Relaxed crystal structures

Ag4WTe4 (P-3m1), relaxed in r2SCAN+rVV10:
{"group": "P-3m1", "cell": {"a": 4.27, "c": 13.9}, "sites": [["Ag", "2c", 0, 0, 0.2313], ["Ag", "2d", "1/3", "2/3", 0.4483], ["W", "1a", 0, 0, 0], ["Te", "2d", "1/3", "2/3", 0.1012], ["Te", "2d", "1/3", "2/3", 0.6558]]}

Ag4WTe4 (P-43m), relaxed in r2SCAN+rVV10:
{"group": "P-43m", "cell": {"a": 6.381}, "sites": [["W", "1a", 0, 0, 0], ["Ag", "3d", 0.5, 0, 0], ["Ag", "1b", 0.5, 0.5, 0.5], ["Te", "4e", 0.2441, 0.2441, 0.2441]]}

Ag4WTe4 (P-1), relaxed in r2SCAN+rVV10:
{"group": "P-1", "cell": {"a": 9.32, "b": 9.285, "c": 20.711, "alpha": 87.41, "beta": 88.26, "gamma": 83.87}, "sites": [["Te", "2i", 0.152, 0.0995, 0.0806], ["Te", "2i", 0.0738, 0.6366, 0.0574], ["Te", "2i", 0.6171, 0.6503, 0.0629], ["Te", "2i", 0.594, 0.1092, 0.097], ["Ag", "2i", 0.6548, 0.3612, 0.0104], ["Ag", "2i", 0.5137, 0.4001, 0.1336], ["Ag", "2i", 0.3275, 0.6711, 0.1282], ["Ag", "2i", 0.8688, 0.0646, 0.0315], ["Ag", "2i", 0.4092, 0.9146, 0.0453], ["Ag", "2i", 0.8452, 0.7925, 0.1264], ["Ag", "2i", 0.9169, 0.3555, 0.0842], ["Ag", "2i", 0.2138, 0.38, 0.1142], ["Te", "2i", 0.3823, 0.777, 0.2498], ["Te", "2i", 0.3109, 0.3587, 0.2428], ["Te", "2i", 0.8745, 0.3719, 0.2206], ["Te", "2i", 0.8901, 0.8345, 0.2632], ["Ag", "2i", 0.8595, 0.0904, 0.1686], ["Ag", "2i", 1.0075, 0.1084, 0.2876], ["Ag", "2i", 0.5991, 0.3438, 0.2642], ["Ag", "2i", 0.1237, 0.8961, 0.1805], ["Ag", "2i", 0.6475, 0.6161, 0.2015], ["Ag", "2i", 0.0755, 0.5954, 0.2079], ["Ag", "2i", 0.322, 0.0708, 0.2346], ["Ag", "2i", 0.6163, -0.0737, 0.2107], ["W", "2i", 0.4752, 0.1532, 0.4949], ["W", "2i", 0.7239, 0.4028, 0.4939], ["W", "2i", 0.9725, 0.6507, 0.4966], ["W", "2i", 0.2233, 0.9015, 0.4948], ["Te", "2i", 0.4037, 0.9879, 0.3992], ["Te", "2i", 0.6532, 0.2362, 0.3986], ["Te", "2i", 0.9032, 0.4906, 0.3983], ["Te", "2i", 0.1523, 0.734, 0.4002], ["Te", "2i", 0.7787, 0.8543, 0.4313], ["Te", "2i", 0.0307, 0.105, 0.4274], ["Te", "2i", 0.2815, 0.3572, 0.4287], ["Te", "2i", 0.5293, 0.6054, 0.4281]]}

Ag4WTe4 (P-1), relaxed in r2SCAN+rVV10:
{"group": "P-1", "cell": {"a": 6.93, "b": 6.203, "c": 40.398, "alpha": 91.81, "beta": 91.32, "gamma": 90.01}, "sites": [["W", "2i", 0.2383, 1.03, 0.408], ["W", "2i", 0.7377, 1.0298, 0.4068], ["W", "2i", -0.0105, 0.6755, 0.4123], ["W", "2i", 0.4868, 0.6751, 0.4122], ["Te", "2i", 0.245, 0.7796, 0.4619], ["Te", "2i", 0.7446, 0.783, 0.4612], ["Te", "2i", -0.0086, 0.2871, 0.4465], ["Te", "2i", 0.4946, 0.2875, 0.4466], ["Te", "2i", -0.0146, 0.9221, 0.3582], ["Te", "2i", 0.4782, 0.9246, 0.3581], ["Te", "2i", 0.2326, 0.415, 0.3739], ["Te", "2i", 0.7328, 0.419, 0.3731], ["Te", "2i", 0.2373, 0.0071, 0.0361], ["Te", "2i", 0.7688, 0.5048, 0.0322], ["Ag", "2i", 0.7901, 0.0099, 0.0338], ["Ag", "2i", 0.2155, 0.5083, 0.0389], ["Ag", "2i", -0.0094, 0.2656, 0.0854], ["Ag", "2i", 0.5186, 0.2652, 0.0734], ["Ag", "2i", -0.0147, 0.7676, 0.0849], ["Ag", "2i", 0.5223, 0.764, 0.0728], ["Te", "2i", 0.7375, 0.0267, 0.1256], ["Te", "2i", 0.2731, 0.5279, 0.1218], ["Ag", "2i", 0.297, 1.0176, 0.1202], ["Ag", "2i", 0.7124, 0.5239, 0.1246], ["Te", "2i", 0.2457, 0.0625, 0.1892], ["Te", "2i", 0.7921, 0.5543, 0.1931], ["Ag", "2i", 0.8153, 0.0683, 0.1963], ["Ag", "2i", 0.2213, 0.5245, 0.1923], ["Ag", "2i", -0.0206, 0.3263, 0.2517], ["Ag", "2i", 0.5299, 0.3319, 0.2314], ["Ag", "2i", 1.0568, 0.8132, 0.2389], ["Ag", "2i", 0.4996, 0.8092, 0.2263], ["Te", "2i", 0.7521, -0.0067, 0.2773], ["Te", "2i", 0.2915, 0.5544, 0.2824], ["Ag", "2i", 0.3195, 1.0824, 0.2763], ["Ag", "2i", 0.6629, 0.4028, 0.3036]]}

Ag4WTe4 (P1), relaxed in r2SCAN+rVV10:
{"group": "P1", "cell": {"a": 7.926, "b": 7.806, "c": 7.766, "alpha": 91.46, "beta": 91.72, "gamma": 114.58}, "sites": [["W", "1a", 0, 0, 0.195], ["W", "1a", -0.0009, -0.0083, 0.8143], ["Te", "1a", 0.2749, 0.2466, 0.0222], ["Te", "1a", 0.7513, 0.7158, -0.0088], ["Te", "1a", 0.2145, 0.21, 0.512], ["Te", "1a", 0.786, 0.7755, 0.506], ["Te", "1a", 0.7357, 0.1268, 0.2572], ["Te", "1a", 0.1819, 0.7747, 0.2469], ["Te", "1a", 0.8854, 0.2757, 0.7554], ["Te", "1a", 0.2124, 0.8025, 0.7639], ["Ag", "1a", 0.3739, 0.649, 0.0122], ["Ag", "1a", 0.6356, 0.2974, 0.9815], ["Ag", "1a", 0.3793, 0.6177, 0.5145], ["Ag", "1a", 0.5997, 0.3974, 0.5837], ["Ag", "1a", 0.0221, 0.4095, 0.1107], ["Ag", "1a", 0.5951, 0.9348, 0.8044], ["Ag", "1a", 0.9601, 0.4928, 0.4599], ["Ag", "1a", 0.4561, 0.0149, 0.497]]}

Ag4WTe4 (P-1), relaxed in r2SCAN+rVV10:
{"group": "P-1", "cell": {"a": 6.914, "b": 6.279, "c": 39.915, "alpha": 92.42, "beta": 88.27, "gamma": 89.88}, "sites": [["W", "2i", 0.2656, 1.0254, 0.4068], ["W", "2i", 0.7662, 1.025, 0.4064], ["W", "2i", 0.0171, 0.6715, 0.4114], ["W", "2i", 0.5145, 0.671, 0.4115], ["Te", "2i", 0.2569, 0.781, 0.4614], ["Te", "2i", 0.7569, 0.7809, 0.4611], ["Te", "2i", 0.0089, 0.2866, 0.4461], ["Te", "2i", 0.5098, 0.286, 0.4459], ["Te", "2i", 0.025, 0.9172, 0.3567], ["Te", "2i", 0.5229, 0.9117, 0.3569], ["Te", "2i", 0.2727, 0.4084, 0.3722], ["Te", "2i", 0.7742, 0.4094, 0.3724], ["Ag", "2i", 0.0006, 0.25, 0], ["Te", "2i", 0.2822, 0.0095, 0.0381], ["Te", "2i", 0.7043, 0.5098, 0.038], ["Ag", "2i", 0.2792, 0.5107, 0.0391], ["Ag", "2i", 0.7074, 1.012, 0.039], ["Ag", "2i", 0.9896, 0.2699, 0.0771], ["Ag", "2i", -0.0165, 0.7684, 0.0767], ["Te", "2i", 0.2652, 0.5335, 0.1159], ["Te", "2i", 0.6932, 0.0344, 0.1151], ["Ag", "2i", 0.2671, 1.0241, 0.1142], ["Ag", "2i", 0.6905, 0.5229, 0.1145], ["Ag", "2i", -0.0207, 0.2861, 0.1547], ["Ag", "2i", 0.961, 0.7883, 0.1533], ["Te", "2i", 0.2618, 0.0356, 0.1893], ["Te", "2i", 0.6807, 0.5462, 0.1912], ["Ag", "2i", 0.2566, 0.5531, 0.1953], ["Ag", "2i", 0.6856, 0.0632, 0.1966], ["Ag", "2i", 0.9731, 0.3124, 0.2324], ["Ag", "2i", -0.0294, 0.8181, 0.2299], ["Te", "2i", 0.2058, 0.6219, 0.2769], ["Te", "2i", 0.6983, 0.0586, 0.2729], ["Ag", "2i", 0.3785, 0.2598, 0.2489], ["Ag", "2i", 0.6312, 0.6069, 0.264], ["Ag", "2i", -0.0884, 0.3812, 0.3045]]}

Ag4WTe4 (P-1), relaxed in r2SCAN+rVV10:
{"group": "P-1", "cell": {"a": 6.958, "b": 6.116, "c": 40.452, "alpha": 92, "beta": 87.85, "gamma": 89.8}, "sites": [["W", "2i", 0.0196, 0.6499, 0.4115], ["W", "2i", 0.5207, 0.6458, 0.4118], ["W", "2i", 0.2721, 0.1456, 0.4118], ["W", "2i", 0.7648, 0.144, 0.4115], ["Te", "2i", 0.0081, 0.3243, 0.456], ["Te", "2i", 0.5091, 0.3249, 0.4568], ["Te", "2i", 0.2599, 0.8245, 0.4566], ["Te", "2i", 0.7598, 0.8246, 0.4567], ["Te", "2i", 0.0272, 0.3028, 0.3676], ["Te", "2i", 0.5276, 0.3057, 0.3665], ["Te", "2i", 0.2815, 0.8047, 0.3668], ["Te", "2i", 0.7791, 0.8021, 0.3663], ["Ag", "2i", 0, 0.251, -0.0001], ["Te", "2i", 0.2795, 0.0092, 0.0387], ["Te", "2i", 0.7008, 0.5082, 0.0383], ["Ag", "2i", 0.2766, 0.5084, 0.0396], ["Ag", "2i", 0.7041, 0.0091, 0.0382], ["Ag", "2i", -0.0185, 0.2661, 0.0771], ["Ag", "2i", 0.9796, 0.7663, 0.077], ["Te", "2i", 0.2576, 0.5284, 0.1164], ["Te", "2i", 0.6838, 0.0256, 0.1158], ["Ag", "2i", 0.2587, 1.0234, 0.1156], ["Ag", "2i", 0.6833, 0.5223, 0.1148], ["Ag", "2i", -0.032, 0.2833, 0.1545], ["Ag", "2i", 0.9618, 0.772, 0.1547], ["Te", "2i", 0.2358, 1.0371, 0.1929], ["Te", "2i", 0.6547, 0.5377, 0.1916], ["Ag", "2i", 0.2328, 0.5442, 0.2034], ["Ag", "2i", 0.656, 0.0337, 0.191], ["Ag", "2i", -0.0772, 0.2798, 0.2291], ["Ag", "2i", -0.0836, 0.7949, 0.232], ["Te", "2i", 0.1991, 0.6479, 0.277], ["Te", "2i", 0.6697, 1.0492, 0.2777], ["Ag", "2i", 0.3243, 0.2286, 0.2562], ["Ag", "2i", 0.6134, 0.5547, 0.266], ["Ag", "2i", 0.9492, 0.3356, 0.2978]]}

Ag4TiTe4 (Ama2), relaxed in r2SCAN+rVV10:
{"group": "Ama2", "cell": {"a": 8.356, "b": 8.714, "c": 12.332}, "sites": [["Ag", "4a", 0, 0, 0], ["Ag", "4a", 0, 0, 0.2375], ["Ag", "8c", 0.0799, 0.2156, 0.4023], ["Ti", "4b", 0.25, 0.0136, 0.6149], ["Te", "4b", 0.25, 0.4268, 0.8944], ["Te", "4b", 0.25, 0.4825, 0.3416], ["Te", "8c", 0.0015, 0.2184, 0.6281]]}

Ag4WTe4 (P-1), relaxed in r2SCAN+rVV10:
{"group": "P-1", "cell": {"a": 6.246, "b": 6.919, "c": 21.353, "alpha": 103.81, "beta": 94.33, "gamma": 90.34}, "sites": [["Ag", "2i", 0.0173, 0.1922, 0.4794], ["Ag", "2i", 0.0418, 0.5532, 0.3491], ["Ag", "2i", 0.0613, 0.4874, 0.7899], ["Ag", "2i", 0.1024, 0.8406, 0.6585], ["Ag", "2i", 0.2175, 0.8468, 0.2895], ["Ag", "2i", 0.2573, 0.1434, 0.5976], ["Ag", "2i", 0.3478, 0.2404, 0.3838], ["Ag", "2i", 0.4844, 0.4913, 0.6884], ["W", "2i", 0.3222, 0.8811, 0.0054], ["W", "2i", 0.3244, 0.3762, 0.0043], ["Te", "2i", 0.0548, 0.0717, 0.9281], ["Te", "2i", 0.0531, 0.5734, 0.9294], ["Te", "2i", 0.1943, 0.2293, 0.2493], ["Te", "2i", 0.2727, 0.5411, 0.5628], ["Te", "2i", 0.2899, 0.8875, 0.4277], ["Te", "2i", 0.3147, 0.1811, 0.7359], ["Te", "2i", 0.44, 0.6996, 0.1003], ["Te", "2i", 0.4546, 0.2012, 0.1009]]}
